Relaxed structures: I4/mmm TiAl3(101) on R-3 Zn2SiO4(11-20)

8 cells of TiAl3(101) on 2 of Zn2SiO4(11-20), with [11-1] along [1-102]; the film is strained by +4.7% and −0.3% in the plane and −1.3% along its normal. The learned potential PET-MAD placed the film on the substrate, for up to three pairs of terminations. DFT then relaxed up to 6 Å on each side of the interface, with the rest of the substrate held and the rest of the film rigid, and the same atoms of each slab alone.

The interface (96 Al, 144 O, 36 Si, 32 Ti and 72 Zn atoms), relaxed in r2SCAN+rVV10:
380
Lattice="-5.2745 8.6613 0 -11.9447 -8.6613 0 0 0 48" pbc="T T F"
O -11.871 -4.281 7.043
O -8.536 4.381 7.043
O -16.494 -0.389 7.139
O -7.884 -0.389 7.139
O -10.952 -1.74 7.183
O -7.617 6.922 7.183
Zn -9.731 -0.504 7.789
Zn -1.122 -0.504 7.789
Si -11.302 -3.081 7.949
Si -7.966 5.581 7.949
Zn -12.311 -5.651 8.144
Zn -8.976 3.01 8.144
O -15.503 -2.784 8.373
O -6.894 -2.784 8.373
Si -15.914 -1.16 8.429
Si -7.304 -1.16 8.429
Zn -8.242 -4.082 8.59
Zn -4.907 4.579 8.59
O -10.05 -3.721 8.879
O -13.211 2.663 8.876
O -4.601 2.663 8.876
O -6.715 4.941 8.879
O -14.548 -0.419 9.012
O -5.938 -0.419 9.012
O -11.393 0.619 9.005
O -2.784 0.619 9.005
Zn -14.694 1.467 8.994
Zn -6.084 1.467 8.994
O -10.656 3.193 9.056
O -2.046 3.193 9.056
O -12.381 -2.702 9.172
O -3.771 -2.702 9.172
O -11.213 -6.592 9.354
O -8.636 -1.112 9.385
O -7.877 2.069 9.354
O -5.301 7.55 9.385
Zn -14.066 -3.532 9.495
Zn -5.457 -3.532 9.495
Zn -12.619 -0.814 9.486
Zn -4.009 -0.814 9.486
Si -11.769 2.108 9.524
Si -3.159 2.108 9.524
Zn -10.268 -3.476 10.797
Zn -6.933 5.185 10.797
Si -11.259 -6.426 10.991
Si -7.924 2.236 10.991
Zn -9.063 -0.638 11.143
Zn -5.728 8.023 11.143
O -11.978 2.154 11.153
O -3.369 2.154 11.153
O -9.743 -6.95 11.383
O -11.496 -4.888 11.45
O -14.448 -3.515 11.413
O -5.838 -3.515 11.413
O -6.408 1.712 11.383
O -8.161 3.774 11.45
O -10.589 -1.74 11.529
O -12.99 -0.743 11.464
O -4.381 -0.743 11.464
O -7.254 6.921 11.529
O -12.35 -7.429 11.624
O -8.452 -3.921 11.601
O -9.015 1.232 11.624
O -5.117 4.74 11.601
O -16.05 -1.408 11.883
O -7.441 -1.408 11.883
Zn -8.29 -5.821 12.062
Si -7.205 -2.984 12.13
Zn -14.672 -0.096 12.109
Zn -6.063 -0.096 12.109
Zn -4.955 2.84 12.062
Si -3.87 5.677 12.13
Zn -12.965 -4.102 12.537
Si -11.825 -1.243 12.467
Si -3.215 -1.243 12.467
Zn -10.683 1.642 12.51
Zn -2.073 1.642 12.51
Zn -9.63 4.559 12.537
O -12.268 -2.5 13.42
O -3.659 -2.5 13.42
O -11.263 -0.005 13.362
O -2.654 -0.005 13.362
O -13.538 -5.554 13.684
O -7.017 -3.107 13.747
O -10.202 3.107 13.684
O -3.682 5.554 13.747
O -13.56 2.5 14.011
O -4.951 2.5 14.011
O -14.566 0.005 14.068
O -5.956 0.005 14.068
Zn -7.589 -4.559 14.894
Zn -15.146 -1.642 14.921
Zn -6.537 -1.642 14.921
Zn -4.254 4.102 14.894
Si -14.004 1.243 14.964
Si -5.394 1.243 14.964
Si -13.314 -5.653 15.303
Zn -11.044 0.094 15.299
Zn -2.435 0.094 15.299
Si -9.979 3.008 15.303
Zn -12.168 -2.796 15.37
Zn -8.832 5.865 15.37
O -12.047 -4.713 15.747
O -9.705 1.449 15.682
O -1.096 1.449 15.682
O -8.712 3.948 15.747
O -12.758 0.768 15.903
O -4.148 0.768 15.903
O -9.919 -6.947 15.985
O -8.985 -3.764 16.042
O -10.686 -1.695 15.954
O -8.085 -1.229 16.035
O -6.584 1.714 15.985
O -11.358 3.544 15.989
O -2.748 3.544 15.989
O -5.65 4.897 16.042
O -7.351 6.967 15.954
O -4.75 7.432 16.035
O -13.795 -2.148 16.213
O -5.185 -2.148 16.213
Zn -11.458 -8.005 16.504
Zn -10.291 -5.132 16.548
Zn -8.123 0.656 16.504
Zn -6.956 3.529 16.548
Si -9.259 -2.231 16.552
Si -5.924 6.431 16.552
Si -13.933 -2.1 17.837
Si -5.323 -2.1 17.837
Zn -12.9 0.801 17.841
Zn -4.291 0.801 17.841
Zn -11.734 3.675 17.885
Zn -3.124 3.675 17.885
O -9.397 -2.183 18.176
O -6.062 6.479 18.176
O -14.206 -0.567 18.346
O -5.597 -0.567 18.346
O -11.834 -7.875 18.4
O -15.107 -3.101 18.354
O -6.497 -3.101 18.354
O -12.506 -2.636 18.435
O -3.896 -2.636 18.435
O -8.499 0.787 18.4
O -13.273 2.617 18.404
O -4.663 2.617 18.404
O -10.434 -5.099 18.486
O -7.099 3.563 18.486
O -11.144 0.383 18.642
O -2.535 0.383 18.642
O -13.486 -5.78 18.707
O -10.151 2.882 18.707
Zn -11.024 -1.535 19.019
Zn -2.414 -1.535 19.019
Zn -12.147 -4.425 19.09
Si -9.878 1.323 19.086
Si -1.268 1.323 19.086
Zn -8.812 4.237 19.09
Si -9.188 -5.573 19.425
Si -5.853 3.088 19.425
Zn -8.045 -2.689 19.468
Zn -15.602 0.228 19.495
Zn -6.993 0.228 19.495
Zn -4.71 5.973 19.468
O -8.626 -4.336 20.32
O -5.291 4.325 20.32
O -9.631 -6.83 20.378
O -6.296 1.831 20.378
O -16.175 -1.223 20.642
O -7.565 -1.223 20.642
O -9.654 1.223 20.705
O -1.044 1.223 20.705
O -11.928 -4.325 21.027
O -10.923 -1.831 20.969
O -8.593 4.336 21.027
O -7.588 6.83 20.969
Zn -12.509 -5.973 21.879
Si -11.366 -3.088 21.922
Zn -10.226 -0.228 21.852
Zn -1.617 -0.228 21.852
Zn -9.174 2.689 21.879
Si -8.031 5.573 21.922
Si -15.905 -1.358 22.248
Zn -8.427 -4.212 22.277
Si -7.344 -1.312 22.259
Zn -14.789 1.509 22.307
Zn -6.175 1.552 22.326
Zn -5.008 4.423 22.258
O -7.069 -2.867 22.654
O -14.651 -0.398 22.662
O -6.074 -0.37 22.659
O -3.638 5.755 22.661
O -13.308 2.631 22.779
O -6.756 5.081 22.813
O -10.135 -3.544 22.878
O -8.724 -0.772 22.947
O -4.675 2.622 22.884
O -5.354 7.824 22.915
O -12.533 -2.601 22.979
O -3.931 -2.624 22.961
O -3.011 0.535 23.029
O -11.61 0.579 22.987
O -10.716 3.125 22.976
O -11.156 -6.534 23.115
O -2.083 3.049 23.107
O -7.802 2.19 23.163
Si -11.913 2.123 23.442
Zn -5.482 -3.661 23.465
Zn -12.941 -0.773 23.514
Zn -4.37 -0.794 23.486
Zn -14.002 -3.729 23.57
Si -3.303 2.06 23.568
Si -11.294 -6.511 24.733
Zn -6.776 5 24.734
Zn -10.392 -3.486 24.813
Zn -9.058 -0.582 24.839
Si -7.896 2.191 24.79
Zn -5.58 7.943 24.808
O -12.102 2.229 25.052
O -12.495 -7.511 25.238
O -11.602 -4.974 25.221
O -3.519 2.026 25.197
O -9.884 -7.078 25.322
O -8.552 -3.989 25.323
O -9.181 1.308 25.286
O -8.153 3.735 25.323
O -4.958 4.595 25.332
O -7.123 6.849 25.289
O -5.893 -3.556 25.386
O -4.437 -0.959 25.421
O -12.983 -0.434 25.438
O -6.499 1.577 25.367
O -14.216 -3.632 25.533
O -10.612 -1.627 25.514
O -7.469 -1.436 25.546
O -15.911 -1.528 25.564
Si -7.357 -3.017 25.858
Si -3.769 5.543 25.904
Zn -8.455 -5.903 26.038
Si -3.128 -1.477 26.187
Zn -10.67 2.144 26.314
Zn -5.116 2.704 26.297
Si -11.747 -0.839 26.374
Zn -14.73 -0.095 26.38
Zn -6.152 -0.143 26.448
Zn -2.049 1.661 26.381
Zn -9.684 4.318 26.449
Zn -12.822 -4.569 26.735
O -10.95 0.374 27.245
O -8.763 5.915 27.177
O -2.746 -0.326 27.326
O -7.459 -3.185 27.522
O -12.416 -1.811 27.531
O -3.885 5.517 27.558
Al -9.203 0.124 28.273
Al -6.304 -4.301 28.359
Al -11.296 -2.975 28.402
Al -4.32 -0.421 28.424
Al -14.196 1.481 28.37
Al -6.735 3.537 28.424
Al -4.502 6.993 28.457
Al -1.931 2.655 28.601
Ti -8.653 -2.465 29.024
Ti -1.543 -0.118 29.037
Ti -11.464 1.729 28.991
Ti -9.027 5.298 29.017
Ti -11.135 -5.567 29.099
Ti -13.661 -1.269 29.085
Ti -6.45 0.867 29.091
Ti -4.151 4.232 29.076
Al -8.672 2.345 29.791
Al -8.288 -5.197 30.023
Al -5.924 -1.935 30.006
Al -15.937 0.364 29.977
Al -6.333 5.71 29.966
Al -13.234 -3.983 30.082
Al -10.875 -0.885 30.123
Al -3.705 1.428 30.087
Al -3.219 -1.385 30.812
Al -8.158 -0.396 30.837
Al -13.154 0.737 30.835
Al -10.746 3.895 30.832
Al -12.806 -6.811 30.889
Al -10.461 -3.599 30.89
Al -15.455 -2.462 30.853
Al -5.859 2.913 30.874
Al -10.105 -6.315 31.728
Al -7.724 -3.12 31.669
Al -12.721 -1.979 31.742
Al -5.454 0.155 31.7
Al -10.394 1.222 31.7
Al -3.121 3.461 31.731
Al -8.084 4.48 31.669
Al -5.766 7.771 31.699
Ti -4.989 -2.618 32.545
Ti -7.665 1.721 32.52
Ti -12.299 -4.744 32.586
Ti -9.947 -1.526 32.591
Ti -14.937 -0.406 32.553
Ti -2.68 0.673 32.568
Ti -12.596 2.796 32.562
Ti -5.325 5.001 32.557
Al -11.87 -7.511 33.432
Al -9.522 -4.265 33.433
Al -14.506 -3.166 33.43
Al -7.208 -1.03 33.415
Al -12.17 0.069 33.426
Al -4.896 2.233 33.418
Al -9.846 3.304 33.42
Al -7.529 6.557 33.4
Al -6.789 -3.776 34.278
Al -11.753 -2.693 34.278
Al -4.462 -0.528 34.278
Al -9.426 0.555 34.278
Al -14.39 1.637 34.278
Al -2.135 2.72 34.278
Al -7.099 3.803 34.278
Al -4.773 7.051 34.278
Al -11.334 -5.441 35.132
Al -9.007 -2.193 35.132
Al -13.971 -1.111 35.132
Al -1.716 -0.028 35.132
Al -6.68 1.055 35.132
Al -11.644 2.137 35.132
Al -4.353 4.303 35.132
Al -9.317 5.385 35.132
Ti -8.582 -4.953 36
Ti -13.546 -3.87 36
Ti -6.255 -1.705 36
Ti -11.219 -0.622 36
Ti -16.183 0.461 36
Ti -3.928 1.543 36
Ti -8.893 2.626 36
Ti -6.566 5.874 36
Al -13.1 -6.639 36.847
Al -10.773 -3.391 36.847
Al -15.737 -2.308 36.847
Al -3.482 -1.225 36.847
Al -8.446 -0.143 36.847
Al -13.41 0.94 36.847
Al -6.119 3.105 36.847
Al -11.083 4.188 36.847
Al -10.369 -6.131 37.696
Al -8.042 -2.883 37.696
Al -13.007 -1.8 37.696
Al -5.715 0.365 37.696
Al -10.68 1.448 37.696
Al -3.389 3.613 37.696
Al -8.353 4.696 37.696
Al -6.026 7.944 37.696
Al -12.584 -4.555 38.496
Al -5.293 -2.39 38.496
Al -10.258 -1.307 38.496
Al -15.222 -0.224 38.496
Al -2.966 0.858 38.496
Al -7.931 1.941 38.496
Al -12.895 3.024 38.496
Al -5.604 5.189 38.496
Ti -12.131 -7.328 39.456
Ti -9.805 -4.08 39.456
Ti -14.769 -2.997 39.456
Ti -7.478 -0.832 39.456
Ti -12.442 0.251 39.456
Ti -5.151 2.416 39.456
Ti -10.115 3.499 39.456
Ti -7.788 6.747 39.456
Al -9.45 -6.787 40.261
Al -7.123 -3.539 40.261
Al -12.087 -2.456 40.261
Al -4.796 -0.291 40.261
Al -9.76 0.792 40.261
Al -2.469 2.957 40.261
Al -7.433 4.04 40.261
Al -5.106 7.288 40.261
Al -11.936 -5.021 40.985
Al -4.645 -2.856 40.985
Al -9.609 -1.773 40.985
Al -14.573 -0.69 40.985
Al -2.318 0.392 40.985
Al -7.282 1.475 40.985
Al -12.246 2.558 40.985
Al -4.955 4.723 40.985

The strained slab of I4/mmm TiAl3(101) alone (96 Al and 32 Ti atoms), relaxed in r2SCAN+rVV10:
128
Lattice="-5.2745 8.6613 0 -11.9447 -8.6613 0 0 0 25.6" pbc="T T F"
Al -6.492 -4.049 6.486
Al -11.457 -2.966 6.486
Al -4.165 -0.801 6.486
Al -9.129 0.282 6.486
Al -14.094 1.364 6.486
Al -1.838 2.447 6.486
Al -6.803 3.53 6.486
Al -4.476 6.778 6.486
Ti -11.117 -5.665 7.19
Ti -8.79 -2.417 7.19
Ti -13.754 -1.334 7.19
Ti -1.499 -0.252 7.19
Ti -6.463 0.831 7.19
Ti -11.428 1.914 7.19
Ti -4.137 4.079 7.19
Ti -9.101 5.162 7.19
Al -8.343 -5.18 8.025
Al -13.307 -4.098 8.025
Al -6.016 -1.932 8.025
Al -10.98 -0.849 8.025
Al -15.944 0.233 8.025
Al -3.689 1.316 8.025
Al -8.653 2.398 8.025
Al -6.327 5.647 8.025
Al -12.829 -6.894 8.943
Al -10.502 -3.646 8.943
Al -15.466 -2.563 8.943
Al -3.211 -1.481 8.943
Al -8.175 -0.398 8.943
Al -13.14 0.685 8.943
Al -5.849 2.85 8.943
Al -10.813 3.933 8.943
Al -10.113 -6.378 9.777
Al -7.786 -3.13 9.777
Al -12.75 -2.047 9.777
Al -5.459 0.119 9.777
Al -10.423 1.201 9.777
Al -3.132 3.367 9.777
Al -8.096 4.449 9.777
Al -5.769 7.697 9.777
Ti -12.315 -4.806 10.648
Ti -5.024 -2.641 10.648
Ti -9.988 -1.558 10.648
Ti -14.952 -0.476 10.648
Ti -2.697 0.607 10.648
Ti -7.661 1.69 10.648
Ti -12.625 2.772 10.648
Ti -5.334 4.938 10.648
Al -11.88 -7.56 11.506
Al -9.553 -4.312 11.506
Al -14.518 -3.229 11.506
Al -7.226 -1.064 11.506
Al -12.191 0.019 11.506
Al -4.9 2.184 11.506
Al -9.864 3.267 11.506
Al -7.537 6.515 11.506
Al -6.801 -3.826 12.362
Al -11.765 -2.743 12.362
Al -4.474 -0.578 12.362
Al -9.439 0.505 12.362
Al -14.403 1.588 12.362
Al -2.148 2.67 12.362
Al -7.112 3.753 12.362
Al -4.785 7.001 12.362
Al -11.346 -5.491 13.216
Al -9.019 -2.243 13.216
Al -13.983 -1.16 13.216
Al -1.728 -0.078 13.216
Al -6.692 1.005 13.216
Al -11.656 2.088 13.216
Al -4.365 4.253 13.216
Al -9.33 5.336 13.216
Ti -8.594 -5.002 14.083
Ti -13.559 -3.92 14.083
Ti -6.267 -1.754 14.083
Ti -11.232 -0.671 14.083
Ti -16.196 0.411 14.083
Ti -3.941 1.494 14.083
Ti -8.905 2.576 14.083
Ti -6.578 5.825 14.083
Al -13.112 -6.688 14.93
Al -10.785 -3.44 14.93
Al -15.749 -2.358 14.93
Al -3.494 -1.275 14.93
Al -8.458 -0.192 14.93
Al -13.422 0.89 14.93
Al -6.131 3.056 14.93
Al -11.095 4.138 14.93
Al -10.381 -6.18 15.779
Al -8.055 -2.932 15.779
Al -13.019 -1.85 15.779
Al -5.728 0.316 15.779
Al -10.692 1.398 15.779
Al -3.401 3.564 15.779
Al -8.365 4.646 15.779
Al -6.038 7.894 15.779
Al -12.597 -4.605 16.58
Al -5.306 -2.439 16.58
Al -10.27 -1.357 16.58
Al -15.234 -0.274 16.58
Al -2.979 0.809 16.58
Al -7.943 1.891 16.58
Al -12.907 2.974 16.58
Al -5.616 5.139 16.58
Ti -12.144 -7.378 17.54
Ti -9.817 -4.13 17.54
Ti -14.781 -3.047 17.54
Ti -7.49 -0.882 17.54
Ti -12.454 0.201 17.54
Ti -5.163 2.366 17.54
Ti -10.127 3.449 17.54
Ti -7.8 6.697 17.54
Al -9.462 -6.836 18.345
Al -7.135 -3.588 18.345
Al -12.099 -2.506 18.345
Al -4.808 -0.34 18.345
Al -9.772 0.742 18.345
Al -2.481 2.908 18.345
Al -7.446 3.99 18.345
Al -5.119 7.238 18.345
Al -11.948 -5.071 19.069
Al -4.657 -2.905 19.069
Al -9.621 -1.823 19.069
Al -14.585 -0.74 19.069
Al -2.33 0.343 19.069
Al -7.294 1.425 19.069
Al -12.258 2.508 19.069
Al -4.967 4.673 19.069

The interface (96 Al, 144 O, 36 Si, 32 Ti and 72 Zn atoms), relaxed in r2SCAN+rVV10:
380
Lattice="-5.2745 8.6613 0 -11.9447 -8.6613 0 0 0 48" pbc="T T F"
O -11.871 -4.281 7.117
O -8.536 4.381 7.117
O -16.494 -0.389 7.213
O -7.884 -0.389 7.213
O -10.952 -1.74 7.257
O -7.617 6.922 7.257
Zn -9.731 -0.504 7.863
Zn -1.122 -0.504 7.863
Si -11.302 -3.081 8.023
Si -7.966 5.581 8.023
Zn -12.311 -5.651 8.217
Zn -8.976 3.01 8.217
O -15.503 -2.784 8.447
O -6.894 -2.784 8.447
Si -15.914 -1.16 8.503
Si -7.304 -1.16 8.503
Zn -8.242 -4.082 8.664
Zn -4.907 4.579 8.664
O -13.211 2.663 8.95
O -4.601 2.663 8.95
O -10.05 -3.721 8.952
O -6.715 4.941 8.952
O -14.548 -0.419 9.086
O -5.938 -0.419 9.086
O -11.393 0.619 9.078
O -2.784 0.619 9.078
Zn -14.694 1.467 9.068
Zn -6.084 1.467 9.068
O -10.656 3.193 9.13
O -2.046 3.193 9.13
O -12.381 -2.702 9.246
O -3.771 -2.702 9.246
O -11.213 -6.592 9.428
O -7.877 2.069 9.428
O -8.636 -1.112 9.459
O -5.301 7.55 9.459
Zn -14.066 -3.532 9.569
Zn -5.457 -3.532 9.569
Zn -12.619 -0.814 9.56
Zn -4.009 -0.814 9.56
Si -11.769 2.108 9.598
Si -3.159 2.108 9.598
Zn -10.268 -3.476 10.871
Zn -6.933 5.185 10.871
Si -11.259 -6.426 11.065
Si -7.924 2.236 11.065
Zn -9.063 -0.638 11.217
O -11.978 2.154 11.227
O -3.369 2.154 11.227
Zn -5.728 8.023 11.217
O -9.743 -6.95 11.457
O -11.496 -4.888 11.523
O -14.448 -3.515 11.487
O -5.838 -3.515 11.487
O -12.99 -0.743 11.537
O -4.381 -0.743 11.537
O -6.408 1.712 11.457
O -8.161 3.774 11.523
O -10.589 -1.74 11.603
O -7.254 6.921 11.603
O -12.35 -7.429 11.698
O -8.452 -3.921 11.675
O -9.015 1.232 11.698
O -5.117 4.74 11.675
O -16.05 -1.408 11.957
O -7.441 -1.408 11.957
Zn -8.29 -5.821 12.136
Zn -4.955 2.84 12.136
Si -7.205 -2.984 12.204
Zn -14.672 -0.096 12.183
Zn -6.063 -0.096 12.183
Si -3.87 5.677 12.204
Si -11.825 -1.243 12.54
Si -3.215 -1.243 12.54
Zn -12.965 -4.102 12.611
Zn -10.683 1.642 12.584
Zn -2.073 1.642 12.584
Zn -9.63 4.559 12.611
O -11.263 -0.005 13.436
O -2.654 -0.005 13.436
O -12.268 -2.5 13.493
O -3.659 -2.5 13.493
O -13.538 -5.554 13.758
O -7.017 -3.107 13.82
O -10.202 3.107 13.758
O -3.682 5.554 13.82
O -14.566 0.005 14.142
O -5.956 0.005 14.142
O -13.56 2.5 14.085
O -4.951 2.5 14.085
Zn -7.589 -4.559 14.967
Zn -15.146 -1.642 14.994
Zn -6.537 -1.642 14.994
Si -14.004 1.243 15.038
Si -5.394 1.243 15.038
Zn -4.254 4.102 14.967
Si -13.314 -5.653 15.377
Zn -12.168 -2.796 15.443
Zn -11.044 0.094 15.373
Zn -2.435 0.094 15.373
Si -9.979 3.008 15.377
Zn -8.832 5.865 15.443
O -12.047 -4.713 15.82
O -9.705 1.449 15.756
O -1.096 1.449 15.756
O -8.712 3.948 15.82
O -10.686 -1.695 16.028
O -12.758 0.768 15.976
O -4.148 0.768 15.976
O -7.351 6.967 16.028
O -9.919 -6.947 16.059
O -8.985 -3.764 16.116
O -8.085 -1.229 16.109
O -6.584 1.714 16.059
O -11.358 3.544 16.062
O -2.748 3.544 16.062
O -5.65 4.897 16.116
O -4.75 7.432 16.109
O -13.795 -2.148 16.287
O -5.185 -2.148 16.287
Zn -11.458 -8.005 16.578
Zn -10.291 -5.132 16.622
Si -9.259 -2.231 16.625
Zn -8.123 0.656 16.578
Zn -6.956 3.529 16.622
Si -5.924 6.431 16.625
Si -13.933 -2.1 17.911
Si -5.323 -2.1 17.911
Zn -12.9 0.801 17.915
Zn -4.291 0.801 17.915
Zn -11.734 3.675 17.959
Zn -3.124 3.675 17.959
O -9.397 -2.183 18.25
O -6.062 6.479 18.25
O -15.107 -3.101 18.428
O -6.497 -3.101 18.428
O -14.206 -0.567 18.42
O -5.597 -0.567 18.42
O -11.834 -7.875 18.474
O -12.506 -2.636 18.509
O -3.896 -2.636 18.509
O -8.499 0.787 18.474
O -13.273 2.617 18.477
O -4.663 2.617 18.477
O -10.434 -5.099 18.56
O -7.099 3.563 18.56
O -11.144 0.383 18.716
O -2.535 0.383 18.716
O -13.486 -5.78 18.781
O -10.151 2.882 18.781
Zn -11.024 -1.535 19.093
Zn -2.414 -1.535 19.093
Zn -12.147 -4.425 19.164
Si -9.878 1.323 19.16
Si -1.268 1.323 19.16
Zn -8.812 4.237 19.164
Si -9.188 -5.573 19.499
Zn -8.045 -2.689 19.542
Si -5.853 3.088 19.499
Zn -4.71 5.973 19.542
Zn -15.602 0.228 19.569
Zn -6.993 0.228 19.569
O -8.626 -4.336 20.394
O -5.291 4.325 20.394
O -9.631 -6.83 20.451
O -6.296 1.831 20.451
O -16.175 -1.223 20.716
O -7.565 -1.223 20.716
O -9.654 1.223 20.779
O -1.044 1.223 20.779
O -10.923 -1.831 21.043
O -7.588 6.83 21.043
O -11.928 -4.325 21.1
O -8.593 4.336 21.1
Zn -10.226 -0.228 21.925
Zn -1.617 -0.228 21.925
Zn -12.509 -5.973 21.953
Si -11.366 -3.088 21.996
Zn -9.174 2.689 21.953
Si -8.031 5.573 21.996
Si -15.926 -1.31 22.317
Si -7.31 -1.311 22.327
Zn -5.048 4.445 22.309
Zn -8.36 -4.218 22.354
Zn -14.749 1.565 22.387
Zn -6.228 1.563 22.409
O -7.008 -2.86 22.743
O -14.657 -0.363 22.688
O -6.052 -0.352 22.742
O -3.719 5.801 22.754
O -10.101 -3.561 22.879
O -4.715 2.65 22.911
O -6.767 5.096 22.919
O -12.543 -2.613 23.038
O -3.931 -2.617 23.024
O -8.682 -0.742 22.997
O -3.038 0.564 23.039
O -13.268 2.642 22.989
O -5.338 7.894 23.038
O -11.591 0.587 23.107
O -10.676 3.121 23.113
O -2.114 3.096 23.096
O -11.128 -6.483 23.179
O -7.829 2.191 23.326
Zn -14.078 -3.68 23.543
Zn -12.956 -0.76 23.499
Zn -5.429 -3.67 23.622
Zn -4.341 -0.795 23.562
Si -11.853 2.12 23.626
Si -3.324 2.095 23.55
Si -11.229 -6.454 24.799
Zn -10.32 -3.416 24.784
Zn -6.779 5.115 24.848
Zn -9.004 -0.504 24.875
Zn -5.532 8.048 24.938
Si -7.886 2.239 24.959
O -10.65 -1.499 25.121
O -8.473 -3.964 25.198
O -3.506 2.091 25.164
O -12.445 -7.41 25.327
O -9.824 -7.078 25.34
O -11.488 -4.904 25.289
O -11.985 2.2 25.255
O -7.137 7.008 25.26
O -13.237 -0.71 25.443
O -14.411 -3.468 25.465
O -4.453 -1.058 25.504
O -9.125 1.32 25.532
O -6.491 1.603 25.548
O -8.1 3.8 25.459
O -5.788 -3.582 25.56
O -7.465 -1.466 25.642
O -5.091 4.598 25.771
Si -7.306 -3.065 25.887
Zn -8.43 -5.817 25.993
Si -11.85 -1.122 26.145
Si -3.842 5.519 26.225
O -16.256 -1.526 26.263
Si -3.045 -1.266 26.28
Zn -6.124 -0.219 26.416
Zn -2.039 1.845 26.396
Zn -4.976 2.575 26.404
Zn -12.936 -4.374 26.489
Zn -14.501 0.185 26.701
Zn -10.682 1.96 26.712
Zn -9.441 4.53 26.754
O -12.03 -2.524 26.99
O -11.429 0.064 27.185
O -2.82 0.098 27.168
O -7.527 -3.397 27.492
O -8.293 6.256 27.489
O -3.5 5.495 27.882
Al -16.214 -1.35 28.172
Al -4.319 0.148 28.268
Al -8.82 0.545 28.438
Al -14.054 2.082 28.414
Al -6.665 3.849 28.425
Al -13.406 -5.74 28.487
Al -6.12 -3.784 28.53
Al -11.123 -2.679 28.511
Al -8.752 -3.991 28.896
Al -6.976 6.558 28.924
Al -11.541 0.107 29.022
Al -9.324 3.192 28.979
Al -13.942 -3.015 29.093
Al -6.579 -0.967 29.129
Al -4.286 2.514 29.076
Al -11.321 -7.37 29.154
Ti -4.311 -2.429 29.863
Ti -14.339 -0.262 29.874
Ti -2.066 0.701 29.911
Ti -4.739 5.099 29.861
Ti -11.622 -4.696 30.095
Ti -9.321 -1.451 30.08
Ti -7.043 1.769 30.06
Ti -12.001 2.786 30.066
Al -5.152 7.831 30.724
Al -12.139 -1.894 30.807
Al -4.828 0.29 30.823
Al -2.525 3.559 30.833
Al -7.507 4.6 30.824
Al -9.454 -6.234 30.886
Al -7.163 -3.013 30.865
Al -9.801 1.271 30.861
Al -14.919 -2.369 31.62
Al -2.611 -1.318 31.61
Al -10.221 4.122 31.636
Al -12.276 -6.746 31.698
Al -9.891 -3.489 31.716
Al -7.573 -0.239 31.729
Al -12.578 0.81 31.7
Al -5.282 3.054 31.663
Al -12.691 -3.958 32.528
Al -5.347 -1.806 32.513
Al -15.321 0.335 32.505
Al -3.042 1.449 32.504
Al -8.023 2.533 32.537
Al -5.683 5.788 32.492
Al -7.682 -5.066 32.562
Al -10.351 -0.747 32.552
Ti -10.474 -5.55 33.39
Ti -8.133 -2.304 33.4
Ti -13.118 -1.235 33.387
Ti -0.858 -0.144 33.379
Ti -5.799 0.972 33.371
Ti -10.771 2.04 33.38
Ti -3.49 4.215 33.386
Ti -8.442 5.294 33.37
Al -13.234 -6.027 34.243
Al -5.943 -3.861 34.243
Al -10.907 -2.779 34.243
Al -15.871 -1.696 34.243
Al -3.616 -0.613 34.243
Al -8.58 0.469 34.243
Al -13.544 1.552 34.243
Al -6.253 3.717 34.243
Al -11.009 -7.61 35.096
Al -8.682 -4.362 35.096
Al -13.647 -3.279 35.096
Al -6.356 -1.114 35.096
Al -11.32 -0.031 35.096
Al -4.029 2.134 35.096
Al -8.993 3.217 35.096
Al -6.666 6.465 35.096
Al -11.429 -4.862 35.95
Al -4.138 -2.696 35.95
Al -9.102 -1.614 35.95
Al -14.066 -0.531 35.95
Al -1.811 0.552 35.95
Al -6.775 1.634 35.95
Al -11.739 2.717 35.95
Al -4.448 4.882 35.95
Ti -9.243 -6.416 36.801
Ti -6.916 -3.168 36.801
Ti -11.88 -2.085 36.801
Ti -4.589 0.08 36.801
Ti -9.553 1.163 36.801
Ti -2.263 3.329 36.801
Ti -7.227 4.411 36.801
Ti -4.9 7.659 36.801
Al -12.008 -6.902 37.669
Al -9.681 -3.654 37.669
Al -14.645 -2.571 37.669
Al -2.39 -1.488 37.669
Al -7.354 -0.406 37.669
Al -12.319 0.677 37.669
Al -5.028 2.842 37.669
Al -9.992 3.925 37.669
Al -7.441 -5.247 38.465
Al -12.405 -4.164 38.465
Al -5.114 -1.999 38.465
Al -10.078 -0.916 38.465
Al -15.043 0.167 38.465
Al -2.787 1.249 38.465
Al -7.752 2.332 38.465
Al -5.425 5.58 38.465
Al -10.251 -5.696 39.418
Al -7.924 -2.448 39.418
Al -12.888 -1.365 39.418
Al -0.633 -0.282 39.418
Al -5.597 0.8 39.418
Al -10.561 1.883 39.418
Al -3.27 4.048 39.418
Al -8.234 5.131 39.418
Ti -13.009 -6.188 40.197
Ti -5.718 -4.022 40.197
Ti -10.682 -2.94 40.197
Ti -15.646 -1.857 40.197
Ti -3.391 -0.774 40.197
Ti -8.355 0.308 40.197
Ti -13.319 1.391 40.197
Ti -6.028 3.556 40.197
Al -8.381 -4.575 40.949
Al -13.345 -3.493 40.949
Al -6.054 -1.327 40.949
Al -11.019 -0.245 40.949
Al -15.983 0.838 40.949
Al -3.728 1.921 40.949
Al -8.692 3.003 40.949
Al -6.365 6.251 40.949
